Relaxed surfaces of Tc3Ge2As (P212121)

Miller indices refer to the conventional cell with roughly a = 4.9 Å, b = 4.9 Å, c = 14.7 Å. A slab's termination, or an adsorbate's site, needn't be the most stable one. Unless it was free, the lattice is the bulk crystal's, which may come from another functional.

A (001) slab with H added as an adsorbate (8 As, 16 Ge, 1 H and 24 Tc atoms), relaxed in RPBE with the first 39 atoms held:
49
Lattice="4.979 0 0 0 9.8827 0 0 0 29.2577" pbc="T T F"
As 3.283 1.675 6.087
As 3.218 6.817 6.177
Tc 4.149 9.216 6.335
Ge 1.627 9.132 6.737
Ge 1.38 4.232 6.993
Tc 0.655 1.796 7.19
Tc 0.721 6.729 7.17
Tc 3.109 0.634 8.416
Tc 3.084 5.599 8.445
Ge 4.072 3.268 8.469
Ge 4.152 8.121 8.615
As 0.791 0.824 9.451
As 0.791 5.766 9.451
Tc 1.806 3.133 9.613
Tc 1.806 8.075 9.613
Tc 4.346 4.365 10.882
Tc 4.346 9.306 10.882
Ge 3.264 1.737 11.046
Ge 3.264 6.679 11.046
Ge 1.715 4.208 11.946
Ge 1.715 9.149 11.946
Tc 0.633 1.894 12.109
Tc 0.633 6.835 12.109
Tc 3.173 0.663 13.379
Tc 3.173 5.604 13.379
As 4.188 3.295 13.541
As 4.188 8.236 13.541
Ge 0.84 0.808 14.422
Ge 0.84 5.749 14.422
Tc 1.899 3.134 14.573
Tc 1.899 8.075 14.573
Tc 4.388 4.278 15.827
Tc 4.388 9.22 15.827
Ge 3.329 1.663 15.979
Ge 3.329 6.604 15.979
As 1.699 4.117 16.86
As 1.699 9.058 16.86
Tc 0.684 1.808 17.022
Tc 0.684 6.749 17.022
Tc 3.221 0.52 18.285
Tc 3.185 5.582 18.261
Ge 4.152 3.08 18.668
Ge 4.202 8.063 18.707
Tc 1.664 3.27 19.248
Tc 1.71 7.877 19.251
Ge 0.908 0.649 19.422
Tc 0.616 5.514 19.44
H 1.06 6.84 20.615
Ge 3.261 4.788 20.711

A (001) slab with H added as an adsorbate (8 As, 16 Ge, 1 H and 24 Tc atoms), relaxed in RPBE with the first 39 atoms held:
49
Lattice="4.979 0 0 0 9.8827 0 0 0 29.2577" pbc="T T F"
As 3.283 1.675 6.087
As 3.218 6.817 6.177
Tc 4.149 9.216 6.335
Ge 1.627 9.132 6.737
Ge 1.38 4.232 6.993
Tc 0.655 1.796 7.19
Tc 0.721 6.729 7.17
Tc 3.109 0.634 8.416
Tc 3.084 5.599 8.445
Ge 4.072 3.268 8.469
Ge 4.152 8.121 8.615
As 0.791 0.824 9.451
As 0.791 5.766 9.451
Tc 1.806 3.133 9.613
Tc 1.806 8.075 9.613
Tc 4.346 4.365 10.882
Tc 4.346 9.306 10.882
Ge 3.264 1.737 11.046
Ge 3.264 6.679 11.046
Ge 1.715 4.208 11.946
Ge 1.715 9.149 11.946
Tc 0.633 1.894 12.109
Tc 0.633 6.835 12.109
Tc 3.173 0.663 13.379
Tc 3.173 5.604 13.379
As 4.188 3.295 13.541
As 4.188 8.236 13.541
Ge 0.84 0.808 14.422
Ge 0.84 5.749 14.422
Tc 1.899 3.134 14.573
Tc 1.899 8.075 14.573
Tc 4.388 4.278 15.827
Tc 4.388 9.22 15.827
Ge 3.329 1.663 15.979
Ge 3.329 6.604 15.979
As 1.699 4.117 16.86
As 1.699 9.058 16.86
Tc 0.684 1.808 17.022
Tc 0.684 6.749 17.022
Tc 3.179 5.559 18.201
Tc 3.235 0.538 18.316
Ge 4.165 3.089 18.775
Ge 4.282 8.12 18.792
Tc 1.802 7.67 19.339
Ge 0.87 0.749 19.393
Tc 0.534 5.538 19.436
Tc 1.648 3.41 19.46
Ge 3.005 5.534 20.73
H 1.477 2.988 21.072

A (001) slab with H added as an adsorbate (8 As, 16 Ge, 1 H and 24 Tc atoms), relaxed in RPBE with the first 37 atoms held:
49
Lattice="4.979 0 0 0 9.8827 0 0 0 29.2577" pbc="T T F"
Ge 3.328 6.341 6.072
Ge 0.881 0.651 7.357
Tc 0.647 5.488 7.404
Tc 1.815 7.842 7.47
Tc 1.66 3.244 7.551
Ge 4.156 3.116 8.031
Ge 4.276 8.136 8.041
Tc 3.223 0.557 8.469
Tc 3.203 5.54 8.509
Tc 0.684 1.808 9.736
Tc 0.684 6.749 9.736
As 1.699 4.117 9.898
As 1.699 9.058 9.898
Ge 3.329 1.663 10.779
Ge 3.329 6.604 10.779
Tc 4.388 4.278 10.93
Tc 4.388 9.22 10.93
Tc 1.899 3.134 12.185
Tc 1.899 8.075 12.185
Ge 0.84 0.808 12.336
Ge 0.84 5.749 12.336
As 4.188 3.295 13.217
As 4.188 8.236 13.217
Tc 3.173 0.663 13.379
Tc 3.173 5.604 13.379
Tc 0.633 1.894 14.649
Tc 0.633 6.835 14.649
Ge 1.715 4.208 14.812
Ge 1.715 9.149 14.812
Ge 3.264 1.737 15.712
Ge 3.264 6.679 15.712
Tc 4.346 4.365 15.875
Tc 4.346 9.306 15.875
Tc 1.806 3.133 17.145
Tc 1.806 8.075 17.145
As 0.791 0.824 17.307
As 0.791 5.766 17.307
Ge 4.114 8.131 18.191
Tc 3.109 0.663 18.307
Ge 4.088 3.274 18.276
Tc 3.093 5.6 18.32
Tc 0.664 1.78 19.565
Tc 0.704 6.727 19.592
Ge 1.372 4.227 19.758
Ge 1.629 9.109 19.88
As 3.31 1.668 20.636
As 3.197 6.76 20.597
Tc 4.111 9.178 20.564
H 2.888 9.224 21.705

A (001) slab with OH added as an adsorbate (8 As, 16 Ge, 1 H, 1 O and 24 Tc atoms), relaxed in RPBE with the first 39 atoms held:
50
Lattice="4.979 0 0 0 9.8827 0 0 0 29.2577" pbc="T T F"
As 3.283 1.675 6.087
As 3.218 6.817 6.177
Tc 4.149 9.216 6.335
Ge 1.627 9.132 6.737
Ge 1.38 4.232 6.993
Tc 0.655 1.796 7.19
Tc 0.721 6.729 7.17
Tc 3.109 0.634 8.416
Tc 3.084 5.599 8.445
Ge 4.072 3.268 8.469
Ge 4.152 8.121 8.615
As 0.791 0.824 9.451
As 0.791 5.766 9.451
Tc 1.806 3.133 9.613
Tc 1.806 8.075 9.613
Tc 4.346 4.365 10.882
Tc 4.346 9.306 10.882
Ge 3.264 1.737 11.046
Ge 3.264 6.679 11.046
Ge 1.715 4.208 11.946
Ge 1.715 9.149 11.946
Tc 0.633 1.894 12.109
Tc 0.633 6.835 12.109
Tc 3.173 0.663 13.379
Tc 3.173 5.604 13.379
As 4.188 3.295 13.541
As 4.188 8.236 13.541
Ge 0.84 0.808 14.422
Ge 0.84 5.749 14.422
Tc 1.899 3.134 14.573
Tc 1.899 8.075 14.573
Tc 4.388 4.278 15.827
Tc 4.388 9.22 15.827
Ge 3.329 1.663 15.979
Ge 3.329 6.604 15.979
As 1.699 4.117 16.86
As 1.699 9.058 16.86
Tc 0.684 1.808 17.022
Tc 0.684 6.749 17.022
Tc 3.201 0.527 18.278
Tc 3.208 5.595 18.289
Ge 4.153 3.102 18.591
Ge 4.182 8.088 18.631
Tc 1.668 3.294 19.246
Tc 1.684 7.977 19.305
Ge 0.913 0.688 19.432
Tc 0.627 5.538 19.467
Ge 3.384 4.593 20.709
O 1.23 6.848 21.006
H 0.475 7.162 21.535

A (001) slab with OH added as an adsorbate (8 As, 16 Ge, 1 H, 1 O and 24 Tc atoms), relaxed in RPBE with the first 37 atoms held:
50
Lattice="4.979 0 0 0 9.8827 0 0 0 29.2577" pbc="T T F"
Ge 3.328 6.341 6.072
Ge 0.881 0.651 7.357
Tc 0.647 5.488 7.404
Tc 1.815 7.842 7.47
Tc 1.66 3.244 7.551
Ge 4.156 3.116 8.031
Ge 4.276 8.136 8.041
Tc 3.223 0.557 8.469
Tc 3.203 5.54 8.509
Tc 0.684 1.808 9.736
Tc 0.684 6.749 9.736
As 1.699 4.117 9.898
As 1.699 9.058 9.898
Ge 3.329 1.663 10.779
Ge 3.329 6.604 10.779
Tc 4.388 4.278 10.93
Tc 4.388 9.22 10.93
Tc 1.899 3.134 12.185
Tc 1.899 8.075 12.185
Ge 0.84 0.808 12.336
Ge 0.84 5.749 12.336
As 4.188 3.295 13.217
As 4.188 8.236 13.217
Tc 3.173 0.663 13.379
Tc 3.173 5.604 13.379
Tc 0.633 1.894 14.649
Tc 0.633 6.835 14.649
Ge 1.715 4.208 14.812
Ge 1.715 9.149 14.812
Ge 3.264 1.737 15.712
Ge 3.264 6.679 15.712
Tc 4.346 4.365 15.875
Tc 4.346 9.306 15.875
Tc 1.806 3.133 17.145
Tc 1.806 8.075 17.145
As 0.791 0.824 17.307
As 0.791 5.766 17.307
Ge 4.141 8.177 18.186
Tc 3.098 0.628 18.335
Ge 4.083 3.273 18.268
Tc 3.095 5.614 18.326
Tc 0.641 1.768 19.567
Tc 0.69 6.729 19.586
Ge 1.386 4.218 19.747
Ge 1.64 9.085 19.886
As 3.246 1.657 20.621
As 3.204 6.742 20.569
Tc 4.144 9.199 20.763
O 4.124 9.254 22.677
H 3.851 0.153 23.184

A (001) slab with OH added as an adsorbate (8 As, 16 Ge, 1 H, 1 O and 24 Tc atoms), relaxed in RPBE with the first 39 atoms held:
50
Lattice="4.979 0 0 0 9.8827 0 0 0 29.2577" pbc="T T F"
As 3.283 1.675 6.087
As 3.218 6.817 6.177
Tc 4.149 9.216 6.335
Ge 1.627 9.132 6.737
Ge 1.38 4.232 6.993
Tc 0.655 1.796 7.19
Tc 0.721 6.729 7.17
Tc 3.109 0.634 8.416
Tc 3.084 5.599 8.445
Ge 4.072 3.268 8.469
Ge 4.152 8.121 8.615
As 0.791 0.824 9.451
As 0.791 5.766 9.451
Tc 1.806 3.133 9.613
Tc 1.806 8.075 9.613
Tc 4.346 4.365 10.882
Tc 4.346 9.306 10.882
Ge 3.264 1.737 11.046
Ge 3.264 6.679 11.046
Ge 1.715 4.208 11.946
Ge 1.715 9.149 11.946
Tc 0.633 1.894 12.109
Tc 0.633 6.835 12.109
Tc 3.173 0.663 13.379
Tc 3.173 5.604 13.379
As 4.188 3.295 13.541
As 4.188 8.236 13.541
Ge 0.84 0.808 14.422
Ge 0.84 5.749 14.422
Tc 1.899 3.134 14.573
Tc 1.899 8.075 14.573
Tc 4.388 4.278 15.827
Tc 4.388 9.22 15.827
Ge 3.329 1.663 15.979
Ge 3.329 6.604 15.979
As 1.699 4.117 16.86
As 1.699 9.058 16.86
Tc 0.684 1.808 17.022
Tc 0.684 6.749 17.022
Tc 3.175 5.547 18.244
Tc 3.249 0.586 18.285
Ge 4.124 3.165 18.582
Ge 4.224 8.11 18.71
Ge 0.809 0.479 19.335
Tc 1.609 3.364 19.319
Tc 1.778 7.808 19.306
Tc 0.616 5.528 19.369
Ge 3.301 6.329 20.715
O 1.124 2.035 20.842
H 0.26 2.238 21.249

A (001) slab (8 As, 16 Ge and 24 Tc atoms), relaxed in RPBE with the first 39 atoms held:
48
Lattice="4.979 0 0 0 9.8827 0 0 0 29.2577" pbc="T T F"
As 3.283 1.675 6.087
As 3.218 6.817 6.177
Tc 4.149 9.216 6.335
Ge 1.627 9.132 6.737
Ge 1.38 4.232 6.993
Tc 0.655 1.796 7.19
Tc 0.721 6.729 7.17
Tc 3.109 0.634 8.416
Tc 3.084 5.599 8.445
Ge 4.072 3.268 8.469
Ge 4.152 8.121 8.615
As 0.791 0.824 9.451
As 0.791 5.766 9.451
Tc 1.806 3.133 9.613
Tc 1.806 8.075 9.613
Tc 4.346 4.365 10.882
Tc 4.346 9.306 10.882
Ge 3.264 1.737 11.046
Ge 3.264 6.679 11.046
Ge 1.715 4.208 11.946
Ge 1.715 9.149 11.946
Tc 0.633 1.894 12.109
Tc 0.633 6.835 12.109
Tc 3.173 0.663 13.379
Tc 3.173 5.604 13.379
As 4.188 3.295 13.541
As 4.188 8.236 13.541
Ge 0.84 0.808 14.422
Ge 0.84 5.749 14.422
Tc 1.899 3.134 14.573
Tc 1.899 8.075 14.573
Tc 4.388 4.278 15.827
Tc 4.388 9.22 15.827
Ge 3.329 1.663 15.979
Ge 3.329 6.604 15.979
As 1.699 4.117 16.86
As 1.699 9.058 16.86
Tc 0.684 1.808 17.022
Tc 0.684 6.749 17.022
Tc 3.206 5.542 18.247
Tc 3.221 0.553 18.291
Ge 4.155 3.116 18.729
Ge 4.278 8.134 18.722
Tc 1.66 3.251 19.21
Tc 1.817 7.842 19.287
Ge 0.88 0.658 19.399
Tc 0.647 5.489 19.355
Ge 3.325 6.336 20.686
